Relaxed structures: Fd-3m Ge(110) on P63/mmc InGaO3(11-20)

3 cells of Ge(110) on 1 of InGaO3(11-20), with [001] along [1-100]; the film is strained by +1.7% and +0.2% in the plane and −0.5% along its normal. The learned potential PET-MAD placed the film on the substrate, for up to three pairs of terminations. DFT then relaxed up to 6 Å on each side of the interface, with the rest of the substrate held and the rest of the film rigid, and the same atoms of each slab alone.

The interface (Ga22Ge66H6In22O66), relaxed in r2SCAN+rVV10:
182
Lattice="5.753 0 0 0 12.0271 0 0 0 53.76" pbc="T T F"
O 3.847 4.84 6.933
O 1.907 10.853 6.937
O 4.141 1.071 6.982
O 0.245 3.335 7.04
O 1.613 7.084 6.982
O 5.511 9.346 7.039
In 0.028 5.654 7.138
In 5.726 11.667 7.138
Ga 4.187 2.96 7.214
Ga 1.568 8.974 7.214
In 2.872 0.064 8.557
O 0.965 1.006 8.578
In 2.881 6.08 8.556
O 4.788 7.021 8.577
O 2.98 2.9 8.682
Ga 1.085 2.981 8.669
O 2.774 8.911 8.682
Ga 4.669 8.995 8.668
O 1.109 4.961 8.843
O 4.646 10.973 8.842
In 5.741 0.053 10.349
O 0.05 2.939 10.303
O 3.876 4.973 10.298
In 0.012 6.068 10.348
O 5.703 8.95 10.303
O 1.877 10.986 10.298
O 3.823 1.057 10.353
Ga 3.882 3.018 10.364
O 1.93 7.071 10.352
Ga 1.872 9.032 10.364
In 2.877 0 11.986
O 0.959 1.052 11.986
Ga 0.959 3.007 11.986
O 2.877 3.007 11.986
O 0.959 4.962 11.986
In 2.877 6.014 11.986
O 4.794 7.065 11.986
O 2.877 9.02 11.986
Ga 4.794 9.02 11.986
O 4.794 10.976 11.986
In 0 0 13.646
O 3.835 1.052 13.646
O 0 3.007 13.646
Ga 3.835 3.007 13.646
O 3.835 4.962 13.646
In 0 6.014 13.646
O 1.918 7.065 13.646
O 0 9.02 13.646
Ga 1.918 9.02 13.646
O 1.918 10.976 13.646
In 2.877 0 15.307
O 0.959 1.052 15.307
Ga 0.959 3.007 15.307
O 2.877 3.007 15.307
O 0.959 4.962 15.307
In 2.877 6.014 15.307
O 4.794 7.065 15.307
O 2.877 9.02 15.307
Ga 4.794 9.02 15.307
O 4.794 10.976 15.307
In 0 0 16.968
O 3.835 1.052 16.968
O 0 3.007 16.968
Ga 3.835 3.007 16.968
O 3.835 4.962 16.968
In 0 6.014 16.968
O 1.918 7.065 16.968
O 0 9.02 16.968
Ga 1.918 9.02 16.968
O 1.918 10.976 16.968
In 2.877 0 18.628
O 0.959 1.052 18.628
Ga 0.959 3.007 18.628
O 2.877 3.007 18.628
O 0.959 4.962 18.628
In 2.877 6.014 18.628
O 4.794 7.065 18.628
O 2.877 9.02 18.628
Ga 4.794 9.02 18.628
O 4.794 10.976 18.628
Ga 3.858 3.007 20.242
O 0.061 9.02 20.209
In 0.021 0.048 20.303
O 3.842 1.069 20.307
O 0.022 3.008 20.328
O 3.842 4.944 20.307
In 0.021 5.966 20.303
O 1.915 7.014 20.304
Ga 1.947 9.02 20.26
O 1.915 11.027 20.304
O 2.84 3.007 21.85
O 3.046 9.02 21.752
Ga 4.897 9.021 21.844
O 4.812 7 21.912
O 4.812 11.041 21.911
In 2.904 0.055 21.976
In 2.904 5.958 21.977
O 0.906 1.075 22.098
Ga 0.889 3.006 22.081
O 0.906 4.938 22.099
O 0.307 9.022 23.269
Ga 3.661 3.007 23.486
O 2.226 7.111 23.527
Ga 2.199 9.021 23.47
O 2.227 10.931 23.527
In 0.256 6.539 23.608
In 0.256 11.5 23.608
O 5.516 3.006 23.837
O 3.08 1.378 24.085
O 3.083 4.637 24.083
Ge 3.513 9.021 25.588
Ge 3.686 1.043 25.79
Ge 5.182 3.007 25.791
Ge 3.687 4.972 25.789
Ge 4.91 7.036 25.846
Ge 4.91 11.007 25.846
Ge 2.185 9.021 27.638
Ge 2.15 0.988 27.687
Ge 2.15 5.026 27.686
Ge 0.733 7.031 27.692
Ge 0.732 11.011 27.692
Ge 0.841 3.007 27.762
Ge 3.598 9.021 29.649
Ge 3.625 0.977 29.654
Ge 5.011 3.007 29.654
Ge 3.624 5.037 29.654
Ge 5.056 7.033 29.673
Ge 5.056 11.009 29.673
Ge 2.174 1.003 31.647
Ge 0.741 3.007 31.647
Ge 2.174 5.012 31.647
Ge 0.741 7.016 31.647
Ge 2.174 9.021 31.647
Ge 0.741 11.025 31.647
Ge 3.618 1.003 33.637
Ge 5.05 3.007 33.637
Ge 3.618 5.012 33.637
Ge 5.05 7.016 33.637
Ge 3.618 9.021 33.637
Ge 5.05 11.025 33.637
Ge 2.174 1.003 35.627
Ge 0.741 3.007 35.627
Ge 2.174 5.012 35.627
Ge 0.741 7.016 35.627
Ge 2.174 9.021 35.627
Ge 0.741 11.025 35.627
Ge 3.618 1.003 37.617
Ge 5.05 3.007 37.617
Ge 3.618 5.012 37.617
Ge 5.05 7.016 37.617
Ge 3.618 9.021 37.617
Ge 5.05 11.025 37.617
Ge 2.174 1.003 39.608
Ge 0.741 3.007 39.608
Ge 2.174 5.012 39.608
Ge 0.741 7.016 39.608
Ge 2.174 9.021 39.608
Ge 0.741 11.025 39.608
Ge 3.618 1.006 41.595
Ge 5.052 3.01 41.596
Ge 3.618 5.015 41.595
Ge 5.052 7.019 41.596
Ge 3.618 9.024 41.595
Ge 5.052 11.028 41.596
Ge 2.173 1.007 43.584
Ge 0.746 3.011 43.583
Ge 2.173 5.016 43.584
Ge 0.746 7.02 43.583
Ge 2.173 9.025 43.584
Ge 0.746 11.029 43.583
Ge 3.646 1.012 45.529
Ge 5.029 3.017 45.53
Ge 3.646 5.021 45.529
Ge 5.029 7.026 45.53
Ge 3.646 9.03 45.529
Ge 5.029 11.034 45.53
H 2.772 1.01 46.798
H 0.154 3.012 46.796
H 2.772 5.019 46.798
H 0.154 7.021 46.796
H 2.772 9.028 46.798
H 0.154 11.03 46.796

The strained slab of Fd-3m Ge(110) alone (Ge66H6), relaxed in r2SCAN+rVV10:
72
Lattice="5.753 0 0 0 12.0271 0 0 0 34.56" pbc="T T F"
Ge 3.418 1.004 6.6
Ge 3.418 5.013 6.6
Ge 3.419 9.022 6.599
Ge 4.64 3.009 7.361
Ge 4.64 7.018 7.361
Ge 4.64 11.027 7.361
Ge 2.219 1.003 8.824
Ge 2.218 5.013 8.824
Ge 2.219 9.022 8.824
Ge 0.786 3.008 8.861
Ge 0.786 7.017 8.861
Ge 0.786 11.026 8.862
Ge 3.617 1.002 10.85
Ge 3.617 5.011 10.85
Ge 3.617 9.02 10.85
Ge 5.055 3.007 10.863
Ge 5.055 7.016 10.863
Ge 5.055 11.025 10.863
Ge 2.188 1 12.855
Ge 0.755 3.004 12.855
Ge 2.188 5.009 12.855
Ge 0.755 7.013 12.855
Ge 2.188 9.018 12.855
Ge 0.755 11.023 12.855
Ge 3.632 1 14.845
Ge 5.064 3.005 14.845
Ge 3.632 5.009 14.845
Ge 5.064 7.014 14.845
Ge 3.632 9.018 14.845
Ge 5.064 11.023 14.845
Ge 2.188 1 16.835
Ge 0.755 3.004 16.835
Ge 2.188 5.009 16.835
Ge 0.755 7.013 16.835
Ge 2.188 9.018 16.835
Ge 0.755 11.023 16.835
Ge 3.632 1 18.825
Ge 5.064 3.005 18.825
Ge 3.632 5.009 18.825
Ge 5.064 7.014 18.825
Ge 3.632 9.018 18.825
Ge 5.064 11.023 18.825
Ge 2.188 1 20.816
Ge 0.755 3.004 20.816
Ge 2.188 5.009 20.816
Ge 0.755 7.013 20.816
Ge 2.188 9.018 20.816
Ge 0.755 11.023 20.816
Ge 3.632 1.003 22.803
Ge 5.066 3.007 22.804
Ge 3.632 5.012 22.803
Ge 5.066 7.016 22.804
Ge 3.632 9.021 22.803
Ge 5.066 11.025 22.804
Ge 2.187 1.004 24.792
Ge 0.76 3.009 24.791
Ge 2.187 5.013 24.792
Ge 0.76 7.018 24.791
Ge 2.187 9.022 24.792
Ge 0.76 11.027 24.791
Ge 3.66 1.009 26.737
Ge 5.043 3.014 26.738
Ge 3.66 5.018 26.737
Ge 5.043 7.023 26.738
Ge 3.66 9.027 26.737
Ge 5.043 11.032 26.738
H 2.786 1.007 28.006
H 0.168 3.01 28.004
H 2.786 5.016 28.006
H 0.168 7.019 28.004
H 2.786 9.025 28.006
H 0.168 11.028 28.004
